Relaxed structures from a DFT study of the Σ43 (761)[-111] symmetric tilt grain boundary in diamond-cubic Si

They can include metastable forms and reference structures, such as a clean host or a free molecule. Learned potentials proposed many of the starting structures, and made any amorphous part.

One form of the boundary (Si208), relaxed in r2SCAN:
208
Lattice="9.4297 0 0 3.1432 14.5746 0 0 0 30.5432" pbc="T T T"
Si 8.275 10.028 0.324
Si 10.632 10.035 0.308
Si 5.125 12.231 0.541
Si 7.482 12.239 0.523
Si 4.33 14.445 0.678
Si 11.405 14.473 0.762
Si 5.114 2.144 0.937
Si 7.467 2.128 0.911
Si 4.338 4.365 1.133
Si 1.981 4.356 1.151
Si 8.281 6.53 1.63
Si 10.643 6.538 1.638
Si 5.139 8.724 1.906
Si 7.496 8.705 2.105
Si 4.34 10.892 2.328
Si 11.409 10.876 2.387
Si 10.617 13.09 2.534
Si 8.257 13.078 2.563
Si 1.967 0.711 2.701
Si 4.319 0.715 2.654
Si 1.173 2.922 2.81
Si 8.255 2.992 2.946
Si 5.136 5.239 3.167
Si 7.475 5.203 3.389
Si 2.018 7.403 3.724
Si 4.382 7.426 3.693
Si 8.273 9.555 4.223
Si 10.641 9.562 4.239
Si 5.106 11.728 4.405
Si 7.474 11.759 4.391
Si 4.325 13.937 4.486
Si 5.115 1.583 4.649
Si 7.461 1.583 4.647
Si 11.4 13.93 4.576
Si 1.963 3.799 4.781
Si 4.322 3.784 4.769
Si 10.565 5.938 5.315
Si 8.248 6.122 5.488
Si 5.147 8.317 5.797
Si 7.514 8.306 6.123
Si 4.337 10.485 6.314
Si 11.401 10.36 6.41
Si 8.27 12.637 6.43
Si 10.63 12.618 6.432
Si 2.006 0.256 6.469
Si 4.351 0.278 6.454
Si 1.197 2.427 6.472
Si 8.304 2.514 6.589
Si 5.274 4.641 6.677
Si 7.545 4.649 7.141
Si 4.313 6.673 7.185
Si 2.062 5.932 7.434
Si 2.048 3.681 8.185
Si 4.325 3.416 8.347
Si 5.182 1.293 8.368
Si 7.514 1.287 8.371
Si 8.227 9.244 8.415
Si 5.124 11.481 8.391
Si 7.485 11.515 8.392
Si 4.353 13.722 8.377
Si 11.434 13.682 8.377
Si 10.613 9.379 8.573
Si 1.905 7.236 9.329
Si 4.24 6.983 9.483
Si 7.39 4.784 9.558
Si 5.065 4.842 9.98
Si 1.147 2.716 10.097
Si 8.227 2.658 10.101
Si 1.95 0.479 10.196
Si 4.299 0.378 10.29
Si 8.234 12.74 10.329
Si 10.597 12.815 10.387
Si 4.317 10.628 10.492
Si 11.368 10.611 10.494
Si 7.512 8.439 10.673
Si 5.176 8.481 10.958
Si 8.206 6.24 11.213
Si 10.536 6.247 11.323
Si 1.939 4.067 11.81
Si 4.282 3.95 11.933
Si 5.082 1.745 12.056
Si 7.432 1.777 12.086
Si 11.377 14.146 12.189
Si 4.304 14.169 12.217
Si 5.086 11.944 12.338
Si 7.449 11.913 12.376
Si 8.254 9.715 12.554
Si 10.612 9.756 12.59
Si 1.958 7.583 13.048
Si 4.329 7.584 13.027
Si 7.434 5.382 13.327
Si 5.092 5.404 13.55
Si 1.144 3.181 13.827
Si 8.222 3.198 13.774
Si 1.944 0.956 13.996
Si 4.297 0.912 14.069
Si 8.234 13.269 14.173
Si 10.592 13.292 14.216
Si 4.314 11.095 14.411
Si 11.387 11.081 14.384
Si 7.447 8.876 14.642
Si 5.088 8.902 14.811
Si 8.233 6.706 15.096
Si 10.596 6.72 15.126
Si 1.941 4.54 15.579
Si 4.298 4.547 15.596
Si 5.091 2.335 15.795
Si 7.448 2.343 15.813
Si 8.243 0.129 15.95
Si 1.168 0.101 16.034
Si 5.106 12.447 16.183
Si 7.459 12.431 16.209
Si 8.235 10.21 16.404
Si 10.592 10.219 16.422
Si 1.93 8.037 16.91
Si 4.292 8.044 16.902
Si 7.434 5.85 17.178
Si 5.077 5.87 17.377
Si 8.233 3.682 17.599
Si 1.164 3.699 17.659
Si 1.956 1.484 17.805
Si 4.316 1.497 17.834
Si 8.253 13.859 17.926
Si 10.606 13.864 17.973
Si 11.4 11.652 18.082
Si 4.318 11.582 18.217
Si 7.437 9.336 18.439
Si 5.098 9.372 18.66
Si 8.19 7.148 18.964
Si 10.555 7.172 18.996
Si 1.932 5.012 19.511
Si 4.3 5.02 19.495
Si 5.099 2.816 19.663
Si 7.467 2.846 19.677
Si 1.173 0.645 19.847
Si 8.248 0.637 19.757
Si 5.112 12.992 19.919
Si 7.458 12.991 19.92
Si 8.251 10.791 20.04
Si 10.61 10.776 20.053
Si 2.008 8.637 20.586
Si 4.325 8.453 20.759
Si 7.425 6.258 21.068
Si 5.059 6.269 21.395
Si 8.236 4.089 21.586
Si 4.303 1.938 21.701
Si 1.943 1.956 21.703
Si 1.172 4.215 21.682
Si 11.376 12.148 21.743
Si 8.222 14.297 21.726
Si 10.567 14.318 21.74
Si 7.299 9.934 21.949
Si 4.269 12.061 21.861
Si 5.028 9.925 22.412
Si 8.26 7.902 22.457
Si 10.511 8.643 22.706
Si 10.525 10.894 23.456
Si 1.139 0.893 23.649
Si 8.22 0.853 23.649
Si 8.248 11.159 23.618
Si 5.059 13.288 23.643
Si 7.391 13.281 23.64
Si 5.088 3.059 23.663
Si 7.449 3.094 23.662
Si 4.346 5.331 23.687
Si 1.96 5.195 23.844
Si 10.668 7.338 24.6
Si 8.333 7.591 24.754
Si 5.183 9.791 24.83
Si 7.508 9.733 25.252
Si 4.346 11.916 25.373
Si 11.426 11.858 25.368
Si 10.623 14.096 25.468
Si 4.339 1.835 25.601
Si 8.274 14.197 25.562
Si 1.976 1.759 25.658
Si 8.256 3.947 25.763
Si 1.205 3.964 25.766
Si 5.061 6.135 25.944
Si 7.397 6.094 26.23
Si 4.367 8.335 26.485
Si 2.037 8.328 26.594
Si 10.634 10.508 27.081
Si 8.291 10.624 27.205
Si 7.49 12.829 27.327
Si 5.141 12.797 27.358
Si 1.196 0.429 27.46
Si 8.269 0.406 27.488
Si 7.487 2.631 27.609
Si 5.124 2.662 27.648
Si 4.318 4.86 27.826
Si 1.961 4.818 27.862
Si 8.244 6.99 28.299
Si 10.615 6.991 28.319
Si 5.139 9.193 28.599
Si 7.481 9.17 28.821
Si 4.351 11.377 29.045
Si 11.429 11.393 29.099
Si 10.629 13.618 29.267
Si 8.276 13.663 29.341
Si 4.339 1.305 29.445
Si 1.981 1.283 29.488
Si 1.186 3.494 29.655
Si 8.259 3.48 29.683
Si 5.126 5.699 29.913
Si 7.485 5.673 30.082
Si 1.977 7.855 30.398
Si 4.34 7.869 30.367

One form of the boundary (Si208), relaxed in r2SCAN:
208
Lattice="9.4297 0 0 3.1432 14.5746 0 0 0 30.4553" pbc="T T T"
Si 10.705 9.888 0.318
Si 8.356 9.857 0.369
Si 5.175 12.12 0.542
Si 7.532 12.063 0.538
Si 4.375 14.337 0.688
Si 11.449 14.297 0.726
Si 7.509 1.933 0.819
Si 5.16 1.974 0.931
Si 2.038 4.229 1.143
Si 4.388 4.209 1.113
Si 10.726 6.4 1.742
Si 8.36 6.363 1.758
Si 5.258 8.633 1.897
Si 7.598 8.555 2.202
Si 4.402 10.781 2.333
Si 11.465 10.73 2.39
Si 10.655 12.922 2.498
Si 4.355 0.533 2.637
Si 8.296 12.88 2.585
Si 2.006 0.65 2.708
Si 8.29 2.766 2.825
Si 1.208 2.882 2.843
Si 5.16 5.119 3.118
Si 7.473 4.886 3.404
Si 4.527 7.374 3.675
Si 2.158 7.36 3.797
Si 10.707 9.487 4.299
Si 8.35 9.325 4.399
Si 5.162 11.65 4.406
Si 7.526 1.348 4.514
Si 7.525 11.578 4.465
Si 11.457 13.744 4.522
Si 4.375 13.856 4.467
Si 5.194 1.436 4.579
Si 4.338 3.592 4.641
Si 2.061 3.801 4.807
Si 2.139 6.025 5.704
Si 7.517 4.625 5.811
Si 5.268 8.337 5.791
Si 8.294 2.497 6.337
Si 4.364 10.477 6.328
Si 2.006 0.262 6.428
Si 4.352 0.265 6.418
Si 1.188 2.429 6.436
Si 5.268 4.636 6.432
Si 8.281 12.63 6.444
Si 10.643 12.61 6.445
Si 7.543 8.286 6.533
Si 11.425 10.353 6.457
Si 4.193 6.644 6.868
Si 8.132 6.11 7.433
Si 10.417 5.864 7.694
Si 7.433 1.5 8.246
Si 4.271 3.583 8.22
Si 1.906 3.73 8.176
Si 5.089 1.427 8.292
Si 11.382 13.858 8.319
Si 5.089 11.574 8.378
Si 4.306 13.812 8.351
Si 7.447 11.687 8.456
Si 8.183 9.463 8.563
Si 10.576 9.455 8.607
Si 4.111 7.011 9.227
Si 1.804 7.281 9.315
Si 7.351 5.108 9.523
Si 5.026 4.973 9.881
Si 8.177 2.9 9.952
Si 1.092 2.78 10.097
Si 1.905 0.562 10.176
Si 4.256 0.555 10.263
Si 8.2 12.933 10.336
Si 10.561 12.973 10.336
Si 4.264 10.729 10.456
Si 11.324 10.751 10.472
Si 7.404 8.578 10.712
Si 5.04 8.533 10.808
Si 8.14 6.405 11.289
Si 10.478 6.391 11.36
Si 1.88 4.204 11.766
Si 4.231 4.129 11.873
Si 5.037 1.931 12.013
Si 7.387 1.983 11.965
Si 11.332 14.329 12.119
Si 4.255 14.277 12.187
Si 5.038 12.049 12.294
Si 7.397 12.078 12.361
Si 8.162 9.87 12.552
Si 10.532 9.893 12.56
Si 4.252 7.722 12.982
Si 1.889 7.731 13.074
Si 7.367 5.523 13.355
Si 5.02 5.559 13.535
Si 8.168 3.33 13.725
Si 1.09 3.333 13.781
Si 1.899 1.118 13.927
Si 4.253 1.089 14.03
Si 8.191 13.444 14.135
Si 10.546 13.453 14.15
Si 11.327 11.228 14.332
Si 4.255 11.221 14.353
Si 7.365 9.02 14.624
Si 5.007 9.034 14.814
Si 8.16 6.855 15.101
Si 10.528 6.872 15.157
Si 1.867 4.687 15.546
Si 4.217 4.717 15.596
Si 5.041 2.512 15.766
Si 7.398 2.454 15.769
Si 8.198 0.237 15.916
Si 1.124 0.277 15.954
Si 5.064 12.641 16.047
Si 7.413 12.601 16.159
Si 8.185 10.366 16.341
Si 10.535 10.345 16.37
Si 1.847 8.175 16.97
Si 4.213 8.212 16.986
Si 7.315 5.942 17.125
Si 4.975 6.02 17.43
Si 1.108 3.845 17.617
Si 8.171 3.793 17.56
Si 1.918 1.653 17.726
Si 4.277 1.694 17.813
Si 10.567 13.924 17.936
Si 8.217 14.042 17.865
Si 11.365 11.692 18.071
Si 4.283 11.809 18.053
Si 7.413 9.455 18.345
Si 5.1 9.688 18.632
Si 8.046 7.2 18.903
Si 10.415 7.214 19.025
Si 1.866 5.087 19.527
Si 7.411 2.924 19.633
Si 4.223 5.249 19.627
Si 8.198 0.719 19.695
Si 1.116 0.831 19.749
Si 5.048 2.997 19.693
Si 5.047 13.227 19.742
Si 7.378 13.138 19.807
Si 8.235 10.983 19.868
Si 10.512 10.773 20.035
Si 10.434 8.55 20.932
Si 7.305 6.238 21.019
Si 5.056 9.949 21.038
Si 8.209 4.097 21.556
Si 4.279 12.077 21.564
Si 8.221 14.31 21.646
Si 4.292 1.944 21.671
Si 1.93 1.964 21.673
Si 1.148 4.221 21.684
Si 7.305 9.938 21.66
Si 11.385 12.146 21.664
Si 10.566 14.312 21.656
Si 5.03 6.288 21.76
Si 8.38 7.93 22.095
Si 4.441 8.465 22.661
Si 2.156 8.71 22.921
Si 10.666 10.845 23.403
Si 8.302 10.992 23.448
Si 1.19 0.716 23.547
Si 5.14 13.074 23.473
Si 7.484 13.148 23.52
Si 8.267 0.762 23.579
Si 7.484 3 23.606
Si 5.126 2.888 23.684
Si 1.997 5.119 23.834
Si 4.39 5.111 23.791
Si 10.769 7.294 24.543
Si 8.462 7.564 24.455
Si 5.222 9.466 24.75
Si 7.547 9.602 25.109
Si 4.396 11.675 25.18
Si 11.481 11.794 25.325
Si 10.667 14.013 25.404
Si 8.317 14.019 25.491
Si 2.012 1.601 25.563
Si 4.373 1.641 25.564
Si 1.249 3.823 25.7
Si 8.309 3.846 25.684
Si 5.169 5.996 25.94
Si 7.533 6.042 26.036
Si 4.433 8.169 26.517
Si 2.095 8.184 26.587
Si 10.693 10.37 26.994
Si 8.342 10.446 27.101
Si 5.186 12.592 27.193
Si 7.536 12.643 27.241
Si 1.241 0.246 27.347
Si 8.318 0.298 27.415
Si 7.535 2.525 27.521
Si 5.176 2.496 27.588
Si 2.041 4.682 27.788
Si 4.411 4.704 27.78
Si 8.321 6.853 28.21
Si 10.684 6.843 28.302
Si 5.206 9.052 28.583
Si 7.553 9.015 28.763
Si 4.405 11.245 28.953
Si 11.483 11.242 29.009
Si 10.674 13.457 29.154
Si 8.32 13.486 29.257
Si 2.026 1.122 29.378
Si 4.382 1.131 29.362
Si 1.245 3.346 29.56
Si 8.318 3.353 29.581
Si 5.208 5.554 29.852
Si 7.566 5.541 30.041
Si 4.413 7.72 30.328
Si 2.045 7.703 30.385

The cleaved cell (Si208), relaxed in r2SCAN with forces of up to 0.11 eV/Å left:
208
Lattice="9.4297 0 0 3.1432 14.5746 0 0 0 43.5432" pbc="T T F"
Si 1.467 2.248 6.791
Si 4.514 0.003 7.075
Si 10.767 12.231 7.248
Si 2.29 0.242 7.595
Si 8.821 2.627 7.598
Si 4.425 9.8 7.605
Si 6.266 5.594 7.949
Si 8.581 12.584 7.913
Si 10.657 5.839 7.974
Si 8.47 4.934 8.071
Si 11.636 10.235 8.202
Si 2.163 3.738 8.483
Si 5.769 7.892 8.535
Si 4.55 3.836 8.608
Si 5.17 1.527 8.777
Si 7.487 1.286 8.876
Si 11.363 13.634 9.048
Si 4.265 13.57 9.122
Si 5.002 11.342 9.335
Si 7.34 11.319 9.379
Si 7.815 9.017 9.603
Si 10.274 9.015 9.597
Si 1.878 6.95 9.961
Si 4.275 7.065 10.204
Si 7.387 4.86 10.336
Si 1.305 2.743 10.536
Si 8.326 2.678 10.612
Si 5.037 4.877 10.618
Si 1.979 0.476 10.83
Si 4.345 0.537 10.809
Si 8.219 12.841 11.056
Si 10.576 12.801 11.108
Si 11.244 10.537 11.297
Si 4.21 10.586 11.427
Si 7.34 8.393 11.803
Si 4.987 8.425 11.941
Si 8.229 6.223 12.065
Si 10.592 6.174 12.075
Si 1.921 3.974 12.457
Si 4.26 3.95 12.585
Si 5.118 1.769 12.689
Si 7.49 1.786 12.672
Si 11.39 14.14 12.891
Si 4.321 14.19 12.912
Si 7.416 11.991 13.138
Si 5.05 11.962 13.166
Si 10.549 9.745 13.432
Si 8.196 9.783 13.468
Si 1.876 7.544 13.85
Si 4.22 7.545 13.953
Si 7.423 5.338 14.12
Si 5.065 5.367 14.268
Si 1.137 3.144 14.515
Si 8.218 3.148 14.465
Si 1.96 0.946 14.715
Si 4.323 0.941 14.744
Si 8.234 13.303 14.936
Si 10.595 13.313 14.952
Si 4.29 11.113 15.236
Si 11.366 11.093 15.18
Si 7.397 8.899 15.508
Si 5.042 8.912 15.658
Si 8.179 6.7 15.889
Si 10.531 6.699 15.919
Si 1.914 4.517 16.291
Si 4.275 4.524 16.325
Si 5.082 2.324 16.524
Si 7.439 2.32 16.529
Si 8.247 0.12 16.704
Si 1.176 0.102 16.774
Si 7.452 12.447 16.978
Si 5.099 12.454 16.988
Si 8.211 10.224 17.238
Si 10.567 10.224 17.216
Si 1.891 8.029 17.691
Si 4.251 8.044 17.722
Si 7.391 5.842 17.96
Si 5.035 5.855 18.129
Si 8.213 3.672 18.33
Si 1.145 3.692 18.392
Si 1.946 1.483 18.557
Si 4.306 1.495 18.578
Si 8.249 13.864 18.696
Si 10.604 13.863 18.736
Si 11.389 11.651 18.87
Si 4.306 11.586 19.015
Si 7.409 9.338 19.255
Si 5.071 9.37 19.471
Si 8.156 7.139 19.749
Si 10.521 7.167 19.777
Si 1.902 5.003 20.267
Si 4.269 5.012 20.256
Si 5.082 2.814 20.417
Si 7.452 2.845 20.425
Si 8.238 0.64 20.522
Si 1.163 0.653 20.611
Si 5.103 13.001 20.702
Si 7.448 12.997 20.692
Si 8.233 10.795 20.839
Si 10.591 10.773 20.837
Si 1.978 8.628 21.372
Si 4.294 8.448 21.557
Si 7.395 6.252 21.852
Si 5.027 6.259 22.17
Si 8.213 4.084 22.355
Si 4.289 1.943 22.468
Si 1.929 1.961 22.475
Si 1.147 4.213 22.454
Si 11.36 12.153 22.517
Si 8.211 14.303 22.496
Si 10.555 14.326 22.511
Si 4.252 12.068 22.638
Si 7.273 9.939 22.737
Si 8.23 7.902 23.236
Si 5.002 9.93 23.195
Si 10.481 8.639 23.492
Si 10.505 10.897 24.227
Si 1.129 0.903 24.43
Si 8.21 0.855 24.424
Si 5.071 3.06 24.44
Si 7.432 3.091 24.444
Si 8.228 11.162 24.401
Si 5.046 13.296 24.415
Si 7.379 13.287 24.41
Si 4.315 5.324 24.474
Si 1.931 5.187 24.639
Si 10.634 7.329 25.386
Si 8.298 7.584 25.532
Si 5.157 9.792 25.604
Si 7.482 9.733 26.025
Si 4.333 11.925 26.141
Si 11.415 11.859 26.134
Si 10.618 14.1 26.247
Si 8.268 14.204 26.329
Si 4.328 1.838 26.385
Si 1.966 1.758 26.452
Si 8.234 3.936 26.56
Si 1.182 3.955 26.578
Si 5.023 6.123 26.741
Si 7.36 6.082 27.004
Si 4.333 8.333 27.251
Si 2.003 8.312 27.385
Si 10.615 10.507 27.836
Si 8.274 10.63 27.97
Si 5.133 12.809 28.12
Si 7.484 12.842 28.093
Si 1.198 0.438 28.272
Si 8.273 0.408 28.273
Si 7.474 2.625 28.426
Si 5.112 2.658 28.442
Si 4.281 4.839 28.635
Si 1.925 4.792 28.699
Si 8.198 6.972 29.068
Si 10.569 6.966 29.111
Si 5.108 9.195 29.351
Si 7.45 9.166 29.567
Si 4.338 11.392 29.795
Si 11.417 11.378 29.85
Si 10.645 13.614 30.046
Si 8.295 13.694 30.095
Si 1.977 1.286 30.324
Si 4.337 1.327 30.263
Si 1.164 3.479 30.535
Si 8.236 3.461 30.523
Si 5.076 5.664 30.73
Si 7.436 5.658 30.857
Si 4.293 7.841 31.089
Si 1.93 7.803 31.194
Si 8.254 10.02 31.599
Si 10.612 10.013 31.581
Si 5.141 12.284 31.81
Si 7.487 12.259 31.784
Si 4.352 14.488 32.101
Si 11.421 14.48 32.101
Si 7.476 2.117 32.334
Si 5.109 2.178 32.323
Si 1.911 4.264 32.647
Si 4.271 4.376 32.562
Si 8.217 6.494 32.938
Si 10.574 6.481 33.022
Si 5.098 8.699 33.126
Si 7.453 8.712 33.385
Si 4.33 10.881 33.474
Si 11.413 10.833 33.63
Si 10.615 13.029 33.824
Si 8.283 13.166 33.82
Si 4.266 0.761 34.062
Si 1.899 0.613 34.26
Si 8.193 2.94 34.434
Si 1.178 2.883 34.464
Si 5.089 5.354 34.597
Si 7.423 5.153 34.695
Si 1.965 7.583 35.026
Si 4.302 7.567 35.005
Si 7.308 11.518 35.103
Si 8.623 9.667 35.37
Si 11.685 14.29 35.443
Si 5.445 1.929 35.686
Si 10.91 9.788 35.671
Si 5.111 11.299 35.669
Si 4.003 3.745 35.872
Si 4.391 13.687 36.04
Si 10.307 5.867 36.117
Si 7.145 8.209 36.299
Si 7.673 1.709 36.42
Si 1.774 3.735 36.61
Si 8.07 6.065 36.751
Si 5.039 9.04 36.752

The cleaved cell (Si208), relaxed in r2SCAN with forces of up to 0.13 eV/Å left:
208
Lattice="9.4297 0 0 3.1432 14.5746 0 0 0 43.5432" pbc="T T F"
Si 4.976 4.946 6.948
Si 1.877 7.9 6.852
Si 8.132 2.627 7.157
Si 1.855 0.381 7.438
Si 3.985 7.076 7.35
Si 7.208 4.736 7.619
Si 8.054 12.567 7.555
Si 0.916 2.492 7.85
Si 11.4 10.176 8.017
Si 4.085 0.149 8.096
Si 7.691 8.631 8.097
Si 10.303 12.332 8.195
Si 5.394 8.507 8.478
Si 4.19 10.446 8.612
Si 8.308 6.448 8.668
Si 10.669 6.408 8.667
Si 4.312 4.032 9
Si 1.978 4.171 9.024
Si 7.479 1.697 9.227
Si 5.135 1.833 9.294
Si 11.36 14.009 9.513
Si 4.29 14.184 9.55
Si 7.531 11.954 9.815
Si 5.171 12.049 9.915
Si 8.228 9.717 10.098
Si 10.58 9.739 10.228
Si 4.328 7.593 10.494
Si 1.97 7.562 10.564
Si 7.455 5.325 10.657
Si 5.097 5.369 10.797
Si 8.226 3.107 11.024
Si 1.155 3.21 11.086
Si 1.936 0.984 11.324
Si 4.31 0.968 11.352
Si 8.255 13.329 11.588
Si 10.608 13.321 11.645
Si 4.333 11.116 11.93
Si 11.406 11.123 11.898
Si 7.454 8.873 12.142
Si 5.104 8.909 12.278
Si 8.214 6.664 12.491
Si 10.574 6.693 12.587
Si 1.945 4.515 12.92
Si 4.305 4.549 12.891
Si 5.105 2.349 13.133
Si 7.47 2.348 13.132
Si 1.205 0.147 13.413
Si 8.28 0.156 13.356
Si 7.483 12.461 13.626
Si 5.134 12.494 13.655
Si 8.245 10.227 13.87
Si 10.601 10.229 13.905
Si 4.283 8.039 14.337
Si 1.921 8.031 14.352
Si 7.426 5.841 14.576
Si 5.069 5.853 14.729
Si 1.172 3.694 15.022
Si 8.238 3.675 14.957
Si 1.98 1.496 15.207
Si 4.339 1.515 15.199
Si 8.277 13.88 15.341
Si 10.631 13.881 15.379
Si 11.415 11.671 15.539
Si 4.331 11.602 15.668
Si 7.439 9.351 15.886
Si 5.099 9.379 16.089
Si 8.184 7.15 16.369
Si 10.55 7.174 16.426
Si 1.933 5.009 16.896
Si 4.3 5.018 16.867
Si 5.115 2.824 17.047
Si 7.483 2.857 17.059
Si 8.267 0.653 17.166
Si 1.193 0.663 17.256
Si 7.477 13.015 17.339
Si 5.133 13.012 17.357
Si 8.256 10.81 17.478
Si 10.614 10.79 17.496
Si 2.005 8.642 18.013
Si 4.322 8.46 18.182
Si 7.423 6.265 18.474
Si 5.055 6.27 18.788
Si 8.243 4.099 18.987
Si 1.958 1.97 19.117
Si 4.319 1.957 19.104
Si 1.178 4.221 19.084
Si 8.239 14.318 19.145
Si 11.384 12.168 19.174
Si 10.583 14.342 19.155
Si 4.276 12.077 19.289
Si 7.296 9.953 19.376
Si 5.026 9.936 19.832
Si 8.254 7.914 19.865
Si 10.506 8.654 20.128
Si 10.529 10.907 20.877
Si 8.253 11.177 21.039
Si 1.157 0.913 21.071
Si 8.238 0.872 21.067
Si 5.1 3.072 21.081
Si 7.461 3.109 21.082
Si 4.346 5.335 21.108
Si 5.072 13.305 21.066
Si 7.405 13.303 21.06
Si 1.962 5.197 21.264
Si 10.664 7.338 22.011
Si 8.328 7.592 22.162
Si 5.184 9.796 22.244
Si 7.51 9.739 22.656
Si 4.358 11.928 22.789
Si 11.439 11.874 22.779
Si 10.642 14.115 22.886
Si 4.356 1.856 23.034
Si 8.293 14.218 22.98
Si 1.994 1.77 23.09
Si 1.212 3.97 23.203
Si 8.263 3.952 23.201
Si 5.054 6.132 23.386
Si 7.391 6.099 23.645
Si 4.363 8.339 23.894
Si 2.033 8.328 23.999
Si 10.642 10.515 24.476
Si 8.301 10.639 24.597
Si 7.51 12.847 24.739
Si 5.161 12.812 24.769
Si 1.217 0.441 24.899
Si 8.29 0.418 24.912
Si 7.502 2.637 25.065
Si 5.138 2.671 25.099
Si 1.957 4.812 25.317
Si 4.314 4.86 25.293
Si 8.235 6.992 25.71
Si 10.606 6.992 25.722
Si 5.139 9.199 26.003
Si 7.481 9.186 26.202
Si 4.367 11.392 26.448
Si 11.446 11.406 26.48
Si 10.657 13.629 26.687
Si 8.303 13.679 26.752
Si 2.004 1.287 26.939
Si 4.364 1.313 26.907
Si 1.196 3.486 27.132
Si 8.266 3.469 27.162
Si 5.109 5.684 27.406
Si 7.469 5.665 27.488
Si 1.962 7.856 27.791
Si 4.322 7.874 27.766
Si 8.283 10.06 28.227
Si 10.637 10.053 28.211
Si 5.154 12.265 28.478
Si 7.506 12.282 28.484
Si 4.362 14.475 28.698
Si 11.435 14.48 28.732
Si 5.133 2.131 28.967
Si 7.492 2.108 28.961
Si 1.979 4.322 29.195
Si 4.338 4.329 29.201
Si 10.611 6.51 29.545
Si 8.254 6.495 29.565
Si 5.128 8.74 29.829
Si 7.479 8.698 29.944
Si 4.344 10.935 30.238
Si 11.416 10.923 30.262
Si 8.283 13.137 30.53
Si 10.642 13.136 30.512
Si 1.998 0.746 30.747
Si 4.357 0.781 30.758
Si 1.207 2.945 30.946
Si 8.278 2.925 31.039
Si 7.494 5.131 31.325
Si 5.137 5.153 31.272
Si 4.33 7.349 31.536
Si 1.982 7.383 31.587
Si 8.264 9.577 31.997
Si 10.622 9.562 32.012
Si 5.123 11.809 32.305
Si 7.492 11.79 32.306
Si 11.386 13.925 32.608
Si 4.318 14.026 32.569
Si 5.144 1.617 32.822
Si 7.499 1.597 32.884
Si 2.004 3.813 32.965
Si 4.362 3.852 33.093
Si 10.635 5.978 33.266
Si 8.285 5.94 33.388
Si 5.131 8.221 33.583
Si 7.463 8.105 33.683
Si 4.235 10.336 33.989
Si 11.297 10.239 34.179
Si 10.623 12.524 34.389
Si 8.229 12.622 34.387
Si 4.372 0.292 34.619
Si 2.038 0.492 34.572
Si 1.227 2.692 34.861
Si 8.316 2.712 34.877
Si 4.145 6.596 34.877
Si 5.478 4.759 35.11
Si 8.508 9.323 35.34
Si 7.77 4.92 35.432
Si 1.951 6.419 35.477
Si 5.434 11.538 35.538
Si 4.068 13.445 35.755
Si 7.236 1.029 36.013
Si 10.649 8.765 35.984
Si 4.057 3.321 36.175
Si 7.631 11.325 36.292
Si 11.284 13.462 36.462
Si 1.959 4.177 36.586
Si 5.005 1.199 36.691
